Relaxed point defects in Sm2Zr2O7 (Fd-3m)

Each is one defect in a periodic cell, named by the atoms that it adds and removes. Nearby atoms may have rearranged, and its site needn't be the most stable one. Unless it was free, the lattice is the bulk crystal's, which may come from another functional.

O in place of one Zr atom (O57Sm16Zr15, charge +5, atomic moments summing to 0.9 μB), loosely relaxed in r2SCAN:
88
Lattice="0 10.6195 0 -10.6195 0 0 0 0 10.6195" pbc="T T T"
Zr -2.654 2.645 0.005
Zr -7.963 7.964 0.003
Zr -5.303 10.567 0.026
Zr -10.591 5.307 0.05
Sm -2.609 8.031 0.09
O -1.318 3.986 0.907
O -6.645 9.287 0.941
O -9.287 1.313 1.326
O -6.224 1.314 1.327
O -1.723 1.339 1.337
O -3.964 6.643 1.328
O -0.914 6.626 1.342
O -9.298 8.844 1.334
O -3.976 9.695 1.341
O -3.937 3.591 1.442
O -9.284 4.354 1.357
O -7.035 6.638 1.353
O -1.327 9.285 1.728
O -6.604 3.992 1.774
Sm -2.496 5.302 2.504
Zr -5.363 2.569 2.603
Sm -0.044 2.603 2.608
Zr -7.996 5.251 2.617
Sm -5.309 8.092 2.553
Sm -7.983 10.574 2.631
Zr -0.007 7.959 2.675
Zr -2.647 10.611 2.657
O -3.939 1.37 3.588
O -9.273 6.636 3.573
O -1.286 0.879 3.982
O -6.618 1.716 3.993
O -8.779 4.022 4.049
O -1.302 3.962 3.961
O -6.601 6.464 4.043
O -1.458 7.03 3.959
O -9.688 9.292 3.985
O -6.637 9.337 3.982
O -3.544 9.257 3.978
O -9.286 1.331 4.403
O -4.455 3.934 4.357
O -4.395 6.755 4.576
O -5.61 6.127 5.044
Sm -5.294 0.014 5.317
Sm -2.426 2.436 5.287
Zr -7.993 2.569 5.257
Sm -10.599 5.324 5.297
Sm -8.07 8.106 5.323
Zr -10.594 10.585 5.319
Zr -2.634 8.023 5.397
O -4.699 4.01 5.701
O -5.975 3.785 6.099
O -1.31 9.269 6.243
O -6.11 6.683 6.274
O -0.867 1.291 6.648
O -1.777 6.6 6.634
O -7.034 1.38 6.693
O -3.94 1.368 6.666
O -9.155 3.598 6.696
O -9.286 6.656 6.667
O -3.965 8.974 6.667
O -9.298 9.699 6.654
O -1.432 3.93 7.003
O -6.658 9.256 7.053
Sm -2.623 0.026 8.002
Zr -10.605 2.656 7.965
Sm -10.578 8.02 7.994
Zr -5.246 8.022 7.985
Zr -7.968 10.61 7.979
Zr -2.531 5.371 8.085
Sm -5.322 2.418 8.191
Sm -8.133 5.322 8.151
O -4.043 6.544 8.756
O -9.281 1.346 8.889
O -3.598 3.916 9.186
O -6.684 7.041 9.17
O -6.635 0.868 9.334
O -1.319 1.772 9.295
O -9.733 3.997 9.312
O -6.659 3.955 9.283
O -1.321 6.241 9.343
O -4.384 9.232 9.332
O -8.892 9.291 9.302
O -1.326 9.296 9.303
O -9.306 6.632 9.72
O -3.966 1.27 9.759
Sm -7.992 2.619 10.601
Sm -5.325 5.322 10.607
Sm -10.61 10.613 10.616

O in place of one Zr atom (O57Sm16Zr15, charge -1, atomic moments summing to 0.9 μB), loosely relaxed in r2SCAN:
88
Lattice="0 10.6195 0 -10.6195 0 0 0 0 10.6195" pbc="T T T"
Zr -5.322 0.066 0.042
Sm -7.927 2.595 0.004
Zr -2.668 2.66 0.001
Sm -5.273 5.266 0.003
Zr -7.945 7.942 0.005
Sm -2.594 7.926 0.002
Sm -10.573 10.569 -0.001
O -1.317 3.956 0.913
O -6.631 9.309 0.86
O -9.3 1.316 1.341
O -1.719 1.335 1.333
O -4.021 3.562 1.281
O -3.961 6.639 1.251
O -0.896 6.661 1.313
O -9.266 8.889 1.327
O -3.975 9.679 1.323
O -6.242 1.349 1.352
O -9.314 4.384 1.354
O -6.998 6.677 1.435
O -1.312 9.289 1.729
O -6.627 4.006 1.771
Zr -2.649 0.013 2.647
Zr -8.031 5.248 2.59
Zr -10.596 7.964 2.65
Sm -5.199 8.032 2.615
Sm -7.933 0.07 2.693
Sm -0.078 2.611 2.655
Sm -2.738 5.319 2.744
Zr -5.253 2.757 2.76
O -4.025 1.278 3.55
O -9.179 6.708 3.558
O -4.155 3.931 3.912
O -1.327 0.94 3.954
O -6.628 1.765 4.004
O -1.272 3.996 3.999
O -1.218 7.036 4.027
O -9.726 9.337 3.981
O -6.649 9.28 3.968
O -3.542 9.367 4.007
O -8.786 4.051 4.056
O -3.9 6.78 4.076
O -6.613 6.305 4.232
O -9.299 1.36 4.413
Zr -2.707 7.89 5.244
Zr -0.051 0.052 5.313
Sm -2.756 2.763 5.318
Sm -10.584 5.277 5.332
O -5.915 5.87 5.322
Sm -8.15 8.152 5.321
Sm -5.282 10.607 5.272
Zr -7.893 2.697 5.387
O -1.36 9.297 6.214
O -6.321 6.611 6.4
O -7.034 1.21 6.605
O -3.991 1.269 6.621
O -9.365 3.537 6.626
O -6.781 3.894 6.558
O -1.77 6.632 6.628
O -4.044 8.807 6.586
O -9.341 9.727 6.647
O -0.947 1.323 6.669
O -3.932 4.159 6.714
O -9.287 6.648 6.666
O -1.281 4.02 7.07
O -6.722 9.161 7.086
Sm -5.309 2.73 7.881
Zr -2.755 5.251 7.865
Sm -0.095 7.931 7.925
Sm -2.619 0.051 7.959
Zr -0.02 2.645 7.978
Sm -8.039 5.196 8.021
Zr -5.249 8.026 8.038
Zr -7.967 10.592 7.98
O -9.296 1.305 8.9
O -4.004 6.623 8.856
O -6.671 6.994 9.21
O -6.67 0.892 9.319
O -1.34 1.715 9.292
O -9.689 3.967 9.307
O -3.569 4.016 9.343
O -1.347 6.235 9.277
O -8.896 9.262 9.306
O -4.398 9.306 9.284
O -1.321 9.296 9.286
O -6.639 3.953 9.371
O -3.967 1.312 9.71
O -9.303 6.621 9.782
Zr -0.067 5.316 10.59

O in place of one Zr atom (O57Sm16Zr15, charge -3, atomic moments summing to 0.9 μB), loosely relaxed in r2SCAN:
88
Lattice="0 10.6195 0 -10.6195 0 0 0 0 10.6195" pbc="T T T"
Zr -10.603 5.258 0.021
Sm -7.85 2.683 0.19
O -1.342 3.943 0.822
O -6.669 9.295 0.892
O -1.87 1.286 1.21
O -4.042 3.608 1.212
O -9.317 1.275 1.304
O -9.271 4.394 1.349
O -7.009 6.567 1.26
O -3.978 6.632 1.274
O -0.938 6.63 1.301
O -3.949 9.66 1.271
O -6.187 1.325 1.364
O -9.188 8.709 1.427
O -1.259 9.306 1.678
O -6.636 3.954 1.841
Sm -8.025 10.458 2.597
Zr -2.632 10.57 2.611
Zr -5.231 2.709 2.738
Sm -2.709 5.277 2.669
Sm -5.287 7.879 2.721
Zr -0.026 7.913 2.657
Sm -10.438 2.685 2.769
Zr -7.855 5.39 2.762
O -3.984 1.218 3.541
O -9.357 6.57 3.605
O -1.277 0.941 3.894
O -4.037 3.834 3.917
O -1.218 3.971 3.938
O -6.709 6.506 3.908
O -9.74 9.301 3.939
O -8.778 3.956 3.983
O -3.871 6.694 4.013
O -1.299 7.016 4.012
O -3.524 9.287 3.978
O -6.639 9.353 3.984
O -6.54 1.853 4.078
O -9.256 1.318 4.423
Sm -2.586 2.538 5.136
Sm -5.337 0.032 5.281
Sm -0.023 5.359 5.309
Zr -2.785 7.807 5.262
Sm -7.902 7.875 5.33
Zr -0.01 10.571 5.304
Zr -7.882 2.708 5.39
O -1.408 9.295 6.128
O -4.251 4.831 6.389
O -4.095 6.174 6.512
O -7.072 1.21 6.629
O -0.951 1.3 6.585
O -4.01 1.418 6.604
O -9.417 3.604 6.571
O -6.731 3.817 6.598
O -9.34 6.627 6.645
O -1.556 6.669 6.644
O -4.029 8.893 6.587
O -9.346 9.654 6.663
O -6.624 6.689 6.75
O -1.523 3.947 6.964
O -6.632 9.283 7.083
Zr -5.359 7.798 7.823
Zr -0.078 2.68 7.896
Sm -7.954 5.269 7.918
Zr -2.659 5.427 7.944
Sm -10.615 7.952 7.95
Sm -2.752 10.552 7.864
Sm -5.478 2.534 8.028
Zr -8.004 10.566 7.98
O -9.406 1.283 8.738
O -3.969 6.665 9.041
O -3.642 3.946 9.089
O -1.388 1.727 9.23
O -4.485 9.293 9.215
O -1.383 9.315 9.233
O -6.723 0.939 9.338
O -9.804 3.938 9.279
O -1.339 6.213 9.273
O -6.596 7.016 9.32
O -6.679 3.961 9.404
O -8.922 9.3 9.354
O -4.031 1.301 9.676
O -9.316 6.631 9.688
Sm -0.121 0.147 10.496
Zr -2.72 2.683 10.542
Sm -5.303 5.355 10.583
Zr -7.951 7.912 10.597
Sm -2.676 7.956 10.615
Zr -5.31 10.568 10.609

O in place of one Zr atom (O57Sm16Zr15, charge -5, atomic moments summing to 0.9 μB), loosely relaxed in r2SCAN:
88
Lattice="0 10.6195 0 -10.6195 0 0 0 0 10.6195" pbc="T T T"
O -1.326 3.941 0.873
O -6.674 9.297 0.872
O -4.045 3.559 1.229
O -7.059 6.579 1.238
O -9.32 1.31 1.305
O -6.186 1.322 1.307
O -1.811 1.303 1.295
O -9.313 4.433 1.335
O -3.997 6.62 1.302
O -0.928 6.635 1.294
O -9.28 8.819 1.341
O -3.981 9.686 1.287
O -1.32 9.293 1.721
O -6.661 3.963 1.808
Sm -10.547 2.703 2.68
Zr -5.275 2.708 2.702
Sm -2.723 5.298 2.7
Zr -7.906 5.355 2.71
Sm -5.319 7.895 2.702
Zr -0.046 7.932 2.664
Sm -7.995 10.604 2.651
Zr -2.68 10.571 2.659
O -4.036 1.242 3.564
O -9.38 6.579 3.574
O -1.325 0.883 3.937
O -4.116 3.878 3.865
O -6.738 6.503 3.878
O -9.734 9.3 3.942
O -6.648 1.805 3.966
O -8.819 3.96 3.961
O -1.263 3.968 3.971
O -3.916 6.701 4.009
O -1.351 7.041 4.001
O -3.589 9.269 3.992
O -6.664 9.354 3.96
O -9.301 1.322 4.402
Sm -2.732 2.687 5.265
Sm -0.018 5.323 5.326
Sm -7.916 7.888 5.295
Sm -5.316 10.616 5.305
Zr -0.046 10.585 5.301
Zr -7.899 2.707 5.35
Zr -2.835 7.792 5.372
O -1.384 9.255 6.205
O -6.734 3.871 6.504
O -7.075 1.228 6.572
O -4.001 1.302 6.607
O -0.926 1.304 6.629
O -9.376 3.557 6.575
O -9.312 6.62 6.63
O -3.991 6.628 6.627
O -1.498 6.616 6.606
O -4.026 9.122 6.595
O -9.335 9.692 6.638
O -3.891 4.011 6.687
O -6.608 6.698 6.701
O -1.331 4.02 7.067
O -6.627 9.265 7.052
Zr -2.826 5.38 7.789
Zr -5.247 7.787 7.788
Sm -5.296 2.712 7.889
Zr -0.043 2.67 7.934
Sm -7.909 5.288 7.902
Sm -0.036 7.912 7.918
Zr -7.961 10.566 7.938
Sm -2.721 10.576 7.894
O -9.301 1.32 8.844
O -4.018 6.603 9.122
O -1.376 6.22 9.247
O -4.405 9.244 9.236
O -6.684 0.887 9.299
O -1.322 1.72 9.291
O -9.725 3.941 9.3
O -3.59 3.999 9.258
O -6.621 7.035 9.268
O -8.907 9.293 9.297
O -1.353 9.278 9.273
O -6.647 3.954 9.358
O -3.985 1.295 9.671
O -9.328 6.637 9.686
Sm -0.059 0.015 10.581
Sm -7.944 2.622 10.615
Zr -2.687 2.665 10.569
Sm -5.312 5.316 10.613
Zr -0.04 5.3 10.576
Zr -7.957 7.939 10.569
Sm -2.712 7.903 10.578
Zr -5.309 10.578 10.573

Sm in place of one O atom (O55Sm17Zr16, charge +1), loosely relaxed in r2SCAN:
88
Lattice="0 10.6195 0 -10.6195 0 0 0 0 10.6195" pbc="T T T"
Zr -2.766 2.603 0.005
Sm -2.649 8.087 0.059
O -1.354 3.995 0.851
O -6.604 9.563 1.124
O -3.785 9.964 1.149
O -9.356 4.397 1.249
O -9.223 1.321 1.326
O -1.563 1.385 1.272
O -3.957 3.794 1.303
O -0.938 6.607 1.321
O -7.052 6.665 1.355
O -4.005 6.714 1.352
O -6.694 3.89 1.538
O -9.181 8.731 1.457
O -1.197 9.28 1.686
Sm -10.602 2.761 2.532
Sm -2.559 5.314 2.539
Zr -2.322 0.058 2.615
Zr -8.035 5.231 2.575
Zr -5.244 3.008 2.658
Zr -10.6 7.84 2.655
Sm -5.284 10.584 2.709
Sm -5.497 7.497 2.832
Sm -8.369 10.424 2.782
O -3.741 1.56 3.26
O -9.288 6.531 3.62
O -6.499 1.654 3.789
O -8.751 3.745 3.799
O -1.273 4.011 3.936
O -6.539 5.778 3.873
O -3.55 9.461 3.918
O -1.15 0.988 3.975
O -4.225 4.068 4.046
O -1.408 7.051 3.973
O -6.713 9.191 4.012
O -9.87 9.194 4.078
O -4.123 6.752 4.524
O -9.123 1.109 4.579
Sm -2.651 2.639 5.206
Zr -7.917 2.6 5.291
Zr -2.722 8.047 5.308
Sm -0.178 5.381 5.391
Zr -5.295 5.31 5.464
Sm -8.124 8.007 5.456
Zr -10.609 10.607 5.464
Sm -5.457 10.46 5.68
O -6.614 3.919 6.23
O -1.391 9.317 6.27
O -3.99 1.314 6.522
O -9.304 3.503 6.516
O -0.97 1.354 6.641
O -6.356 6.645 6.623
O -1.849 6.654 6.598
O -4.092 8.89 6.642
O -6.988 1.262 6.695
O -3.981 4.333 6.686
O -9.395 6.621 6.685
O -9.32 9.635 6.752
O -1.314 4.051 7.042
O -6.767 9.212 6.979
Sm -2.624 0.043 7.925
Sm -5.292 2.684 7.923
Zr -0.007 2.693 7.909
Sm -7.965 5.336 7.954
Zr -2.693 5.346 7.984
Zr -5.444 8.026 8.125
Sm -0.006 7.985 8.087
Zr -7.885 10.541 8.168
O -9.319 1.35 8.851
O -4.076 6.593 8.862
O -9.691 4.042 9.21
O -6.63 4.011 9.221
O -4.146 9.222 9.248
O -1.349 1.806 9.277
O -3.563 3.98 9.312
O -1.358 6.304 9.271
O -6.689 6.877 9.313
O -1.33 9.363 9.301
O -6.695 1.164 9.408
O -9.052 9.345 9.405
O -3.988 1.317 9.462
O -9.294 6.717 9.728
Zr -5.321 10.55 10.277
Sm -0.018 0.157 10.49
Sm -8.058 2.759 10.499
Sm -5.279 5.322 10.519
Zr -0.019 5.365 10.528
Zr -7.826 8.119 10.568

Sm in place of one O atom (O55Sm17Zr16, charge +3), loosely relaxed in r2SCAN:
88
Lattice="0 10.6195 0 -10.6195 0 0 0 0 10.6195" pbc="T T T"
Zr -2.735 2.627 0.024
Zr -7.935 8.017 0.019
Sm -2.679 8.085 0.04
O -1.353 3.994 0.86
O -6.567 9.544 1.002
O -3.776 10.002 1.142
O -9.22 1.326 1.329
O -1.549 1.377 1.278
O -3.961 3.81 1.298
O -9.355 4.383 1.273
O -0.955 6.612 1.315
O -7.077 6.655 1.383
O -4.017 6.727 1.356
O -9.207 8.772 1.452
O -6.711 3.902 1.576
O -1.209 9.276 1.669
Zr -2.334 0.049 2.606
Sm -10.615 2.743 2.556
Zr -5.247 2.959 2.612
Zr -8.042 5.231 2.597
Sm -2.578 5.335 2.566
Zr -0.011 7.852 2.648
Sm -5.299 10.548 2.728
Sm -5.48 7.504 2.846
Sm -8.37 10.473 2.801
O -3.777 1.513 3.273
O -9.259 6.603 3.629
O -6.568 1.656 3.731
O -8.889 3.879 3.901
O -1.323 3.989 3.932
O -6.6 5.875 3.929
O -3.554 9.399 3.877
O -1.209 0.989 3.997
O -4.29 4.015 4.045
O -1.368 7.013 3.966
O -9.88 9.224 4.05
O -6.717 9.205 4.066
O -9.208 1.204 4.5
O -4.061 6.68 4.467
Sm -2.681 2.613 5.188
Zr -7.935 2.635 5.257
Sm -0.077 5.272 5.337
Zr -2.67 8.007 5.265
Zr -0.012 0.006 5.421
Zr -5.285 5.273 5.415
Sm -8.158 7.916 5.358
Sm -5.48 10.421 5.77
O -6.621 3.931 6.23
O -1.368 9.306 6.261
O -4.017 1.292 6.542
O -7.078 1.267 6.616
O -9.279 3.508 6.568
O -6.323 6.675 6.598
O -1.801 6.661 6.612
O -4.062 8.8 6.593
O -0.957 1.339 6.661
O -3.984 4.357 6.692
O -9.381 6.599 6.675
O -9.259 9.646 6.67
O -1.311 4.025 6.993
O -6.6 9.343 7.405
Sm -2.578 0.085 7.937
Sm -5.258 2.73 7.933
Zr -0.036 2.714 7.931
Zr -8.042 0.057 8.044
Sm -7.978 5.319 7.954
Zr -2.629 5.31 7.962
Zr -5.285 7.855 8.001
Sm -0.078 7.937 8.003
O -9.355 1.381 8.893
O -3.984 6.579 8.918
O -6.626 4.032 9.237
O -9.688 4.053 9.22
O -1.311 6.279 9.247
O -1.353 1.791 9.279
O -3.554 3.975 9.296
O -6.622 7.04 9.342
O -4.29 9.226 9.259
O -1.321 9.342 9.286
O -6.712 1.075 9.375
O -8.889 9.373 9.397
O -3.961 1.353 9.459
O -9.279 6.706 9.764
Zr -5.246 0.04 10.316
Sm -10.613 0.101 10.534
Sm -8.062 2.758 10.516
Sm -5.26 5.337 10.539
Zr -0.035 5.342 10.559

Sm in place of one O atom (O55Sm17Zr16, charge +5), loosely relaxed in r2SCAN:
88
Lattice="0 10.6195 0 -10.6195 0 0 0 0 10.6195" pbc="T T T"
Sm -10.505 0.045 0.009
Zr -0.066 5.31 0
Zr -7.966 8.013 0.001
Sm -2.65 8.042 0.034
Zr -2.829 2.604 0.269
O -6.626 9.59 0.713
O -1.386 3.964 0.948
O -3.913 9.871 0.958
O -1.44 1.328 1.3
O -9.368 4.354 1.314
O -9.137 1.368 1.372
O -4.021 4.049 1.371
O -0.927 6.589 1.38
O -7.075 6.694 1.419
O -4.011 6.805 1.41
O -9.279 8.895 1.41
O -6.74 3.814 1.459
O -1.335 9.223 1.774
O -4.01 1.629 2.087
Sm -5.494 10.564 2.431
Zr -2.47 0.057 2.504
Sm -10.61 2.739 2.596
Zr -8.009 5.183 2.552
Zr -5.274 3.192 2.734
Sm -2.546 5.376 2.661
Zr -10.612 7.857 2.653
Sm -5.432 7.444 2.931
Sm -8.452 10.52 2.88
O -6.207 5.255 3.604
O -9.1 6.669 3.609
O -6.481 1.688 3.66
O -3.903 9.713 3.779
O -8.884 3.961 3.966
O -1.266 3.99 4.003
O -1.275 7.029 4.043
O -6.747 9.231 3.973
O -1.511 0.92 4.083
O -9.928 9.257 4.063
O -4.094 3.808 4.202
O -9.367 1.309 4.429
O -3.969 6.58 4.423
Zr -7.967 2.646 5.298
Sm -10.558 5.228 5.332
Sm -8.263 8.019 5.341
Zr -0.112 0.027 5.411
Zr -5.215 5.181 5.436
Zr -2.603 7.911 5.384
Sm -2.506 2.729 5.486
Sm -5.378 10.461 5.695
O -6.593 3.892 6.25
O -4.278 8.605 6.324
O -1.435 9.345 6.312
O -6.362 6.695 6.424
O -7.167 1.146 6.489
O -3.965 1.279 6.613
O -9.249 3.516 6.616
O -9.226 9.704 6.635
O -0.863 1.372 6.73
O -9.383 6.646 6.692
O -1.893 6.668 6.716
O -3.959 4.345 6.767
O -1.276 4.049 7.043
Sm -7.956 5.315 7.919
Zr -5.278 7.782 7.917
O -6.276 9.61 7.95
Zr -8.037 0.102 8.067
Sm -2.453 0.178 8.077
Sm -5.219 2.72 8.056
Zr -0.033 2.73 8.055
Zr -2.644 5.255 8.101
Sm -0.022 7.941 8.118
O -4.064 6.516 8.918
O -9.359 1.365 8.959
O -3.984 9.12 9.003
O -6.616 4.082 9.224
O -1.407 1.913 9.348
O -9.658 4.086 9.252
O -1.344 6.274 9.326
O -6.69 7.062 9.259
O -8.912 9.316 9.312
O -6.684 1.184 9.383
O -3.573 3.906 9.39
O -1.229 9.373 9.372
O -4.001 1.279 9.615
O -9.345 6.708 9.842
Zr -5.259 10.359 9.912
Sm -8.078 2.786 10.475
Sm -5.319 5.391 10.584

Sm in place of one O atom (O55Sm17Zr16, charge +2, atomic moments summing to 0.5 μB), loosely relaxed in r2SCAN:
88
Lattice="0 10.6195 0 -10.6195 0 0 0 0 10.6195" pbc="T T T"
Zr -2.75 2.615 0.028
Sm -2.621 8.112 0.12
O -1.363 3.995 0.877
O -6.61 9.552 1.127
O -9.362 4.373 1.243
O -3.821 9.959 1.178
O -9.199 1.31 1.326
O -1.55 1.369 1.269
O -4.004 3.813 1.308
O -7.063 6.636 1.348
O -0.931 6.613 1.331
O -4.012 6.727 1.348
O -6.718 3.8 1.457
O -9.191 8.72 1.462
O -1.216 9.275 1.746
Sm -10.597 2.747 2.548
Zr -8.026 5.157 2.545
Sm -2.53 5.301 2.531
Zr -2.344 0.083 2.626
Sm -5.334 0.031 2.711
Zr -10.58 7.821 2.67
Zr -5.244 3.198 2.785
Sm -5.516 7.46 2.802
Sm -8.413 10.394 2.773
O -3.793 1.636 3.053
O -6.248 5.305 3.615
O -9.172 6.555 3.632
O -6.457 1.743 3.813
O -8.769 3.739 3.808
O -1.219 4.025 3.934
O -3.614 9.547 3.947
O -1.19 1.01 4.003
O -1.408 7.049 3.982
O -6.701 9.208 3.997
O -4.023 4.1 4.103
O -9.894 9.196 4.09
O -9.12 1.1 4.582
O -4.201 6.826 4.55
Zr -7.917 2.596 5.295
Sm -2.565 2.691 5.298
Zr -2.736 8.057 5.314
Sm -0.175 5.414 5.388
Zr -5.253 5.286 5.46
Sm -8.164 8.078 5.493
Zr -0.008 10.618 5.475
Sm -5.435 10.464 5.683
O -6.614 3.933 6.233
O -1.408 9.326 6.268
O -3.967 1.32 6.528
O -9.286 3.531 6.528
O -6.4 6.653 6.506
O -1.888 6.655 6.591
O -6.981 1.275 6.708
O -0.96 1.349 6.675
O -3.992 4.311 6.702
O -9.409 6.65 6.707
O -4.087 8.911 6.664
O -9.341 9.661 6.774
O -1.328 4.038 6.988
O -6.77 9.23 6.977
Sm -7.941 5.275 7.839
Sm -2.635 0.018 7.932
Sm -5.273 2.664 7.947
Zr -0.004 2.712 7.915
Zr -2.701 5.347 7.992
Sm -10.617 7.99 8.133
Zr -5.467 8.009 8.101
Zr -7.884 10.556 8.169
O -9.322 1.363 8.835
O -4.145 6.535 8.783
O -6.633 4.002 9.187
O -9.697 4.072 9.194
O -1.344 1.861 9.294
O -3.549 3.963 9.319
O -1.383 6.298 9.282
O -6.741 6.866 9.263
O -4.149 9.165 9.257
O -1.332 9.378 9.327
O -6.692 1.133 9.445
O -9.041 9.362 9.414
O -3.995 1.294 9.538
O -9.349 6.762 9.797
Zr -5.334 10.463 10.268
Sm -0.012 0.185 10.481
Sm -8.077 2.77 10.466
Sm -5.31 5.314 10.499
Zr -0.028 5.369 10.528
Zr -7.851 8.09 10.56

Sm in place of one O atom (O55Sm17Zr16, charge +4, atomic moments summing to 0.5 μB), relaxed in r2SCAN:
88
Lattice="0 10.6195 0 -10.6195 0 0 0 0 10.6195" pbc="T T T"
Zr -2.736 2.605 0.047
Sm -2.628 8.037 0.045
O -1.379 3.986 0.85
O -6.587 9.55 0.926
O -3.85 10.128 1.081
O -9.202 1.322 1.332
O -1.533 1.36 1.294
O -4 3.782 1.333
O -9.375 4.346 1.275
O -0.926 6.59 1.328
O -7.11 6.683 1.396
O -4.01 6.73 1.373
O -9.269 8.842 1.393
O -6.726 3.846 1.483
O -1.288 9.239 1.71
Zr -8.032 5.182 2.544
Zr -2.401 0.057 2.598
Sm -10.599 2.709 2.586
Sm -2.555 5.311 2.581
Zr -0.008 7.85 2.636
Sm -5.379 10.61 2.664
Zr -5.271 3.128 2.769
Sm -8.405 10.476 2.797
Sm -5.463 7.463 2.856
O -3.849 1.573 3.148
O -9.148 6.653 3.588
O -6.586 1.725 3.728
O -6.309 5.389 3.659
O -3.667 9.431 3.843
O -8.918 3.934 3.929
O -1.29 3.97 3.933
O -1.288 0.947 4.035
O -1.344 7.008 3.972
O -9.898 9.24 4.034
O -4.114 4.028 4.135
O -6.707 9.221 4.051
O -9.269 1.26 4.432
O -4.079 6.706 4.49
Sm -2.628 2.609 5.237
Zr -7.957 2.654 5.259
Sm -0.058 5.236 5.341
Sm -8.25 7.961 5.312
Zr -2.663 8.006 5.267
Zr -0.009 0.018 5.423
Zr -5.262 5.271 5.44
Sm -5.463 10.415 5.812
O -6.654 3.972 6.24
O -1.343 9.3 6.268
O -4.009 1.279 6.54
O -6.346 6.801 6.474
O -7.11 1.255 6.588
O -9.305 3.497 6.572
O -1.863 6.656 6.617
O -4.079 8.78 6.567
O -9.147 9.686 6.619
O -0.926 1.325 6.683
O -4.021 4.358 6.738
O -9.399 6.611 6.661
O -1.333 4.006 6.982
Sm -7.985 5.33 7.943
O -6.308 9.614 7.887
Sm -2.552 0.07 7.962
Sm -5.271 2.717 7.965
Zr -0.047 2.712 7.953
Zr -2.639 5.296 7.978
Zr -5.261 7.832 8.004
Sm -0.059 7.932 8.037
Zr -8.032 0.11 8.09
O -9.375 1.379 8.927
O -4.02 6.536 8.921
O -9.689 4.068 9.205
O -6.628 4.058 9.214
O -4.112 9.139 9.244
O -1.379 1.801 9.287
O -3.552 3.949 9.324
O -1.333 6.291 9.267
O -6.654 7.034 9.301
O -8.919 9.345 9.339
O -1.288 9.34 9.306
O -6.724 1.173 9.421
O -3.999 1.32 9.49
O -9.305 6.701 9.773
Zr -5.271 10.505 10.142
Sm -8.07 2.77 10.502
Sm -10.598 0.069 10.567
Sm -5.275 5.306 10.555
Zr -0.045 5.32 10.561
Zr -7.958 8.015 10.618

Zr in place of one O atom (O55Sm16Zr17, charge +2), loosely relaxed in r2SCAN:
88
Lattice="0 10.6195 0 -10.6195 0 0 0 0 10.6195" pbc="T T T"
Zr -2.725 2.62 0.002
O -1.331 3.994 0.845
O -6.568 9.675 1.219
O -3.888 9.937 1.218
O -9.231 1.345 1.313
O -1.591 1.375 1.308
O -3.943 3.718 1.33
O -9.343 4.424 1.273
O -0.943 6.606 1.324
O -3.973 6.68 1.338
O -7.004 6.7 1.366
O -9.187 8.771 1.43
O -6.672 3.917 1.545
O -1.232 9.276 1.674
Sm -2.554 5.307 2.538
Zr -2.348 0.039 2.626
Sm -10.564 2.749 2.58
Zr -5.278 2.905 2.624
Zr -8.004 5.274 2.584
Zr -10.597 7.865 2.641
Zr -5.276 10.548 2.658
Sm -5.41 7.524 2.841
Sm -8.346 10.475 2.788
O -3.867 1.41 3.239
O -6.499 1.408 3.611
O -9.34 6.505 3.591
O -8.622 3.742 3.781
O -6.615 9.259 3.94
O -3.73 9.422 3.857
O -1.237 0.965 4.012
O -1.279 4.012 3.954
O -6.653 6.022 3.993
O -1.401 7.098 3.967
O -4.355 3.953 4.071
O -9.812 9.191 4.076
O -9.218 1.201 4.505
O -4.048 6.642 4.461
Zr -7.988 2.618 5.348
Sm -2.629 2.673 5.293
Zr -2.742 8.026 5.306
Zr -5.319 5.295 5.447
Sm -0.207 5.437 5.388
Sm -8.038 7.941 5.383
Zr -10.604 10.593 5.451
Sm -5.436 10.466 5.656
O -6.635 3.921 6.226
O -1.407 9.319 6.22
O -3.983 1.323 6.542
O -9.329 3.524 6.515
O -1.871 6.658 6.584
O -4.088 8.879 6.635
O -6.996 1.262 6.655
O -0.955 1.347 6.653
O -3.994 4.36 6.699
O -9.359 6.645 6.65
O -6.296 6.634 6.669
O -9.308 9.659 6.74
O -1.344 4.035 7.028
O -6.752 9.209 6.964
Sm -2.62 0.034 7.934
Sm -5.291 2.691 7.939
Zr -0.025 2.684 7.933
Sm -7.948 5.358 7.959
Zr -2.7 5.359 7.996
Sm -10.575 8.014 8.076
Zr -5.437 8.035 8.141
Zr -7.883 10.543 8.15
O -9.311 1.36 8.84
O -4.034 6.634 8.915
O -6.632 4.018 9.224
O -9.694 4.054 9.209
O -1.331 1.79 9.292
O -3.559 3.997 9.324
O -1.329 6.31 9.259
O -6.67 6.879 9.328
O -4.144 9.259 9.255
O -1.316 9.353 9.289
O -6.692 1.177 9.401
O -9.037 9.352 9.394
O -3.98 1.336 9.506
O -9.264 6.735 9.738
Zr -5.329 10.569 10.298
Sm -0.009 0.123 10.521
Sm -8.089 2.777 10.478
Sm -5.281 5.318 10.539
Zr -0.007 5.373 10.546
Sm -2.645 8.025 10.614
Zr -7.83 8.111 10.576
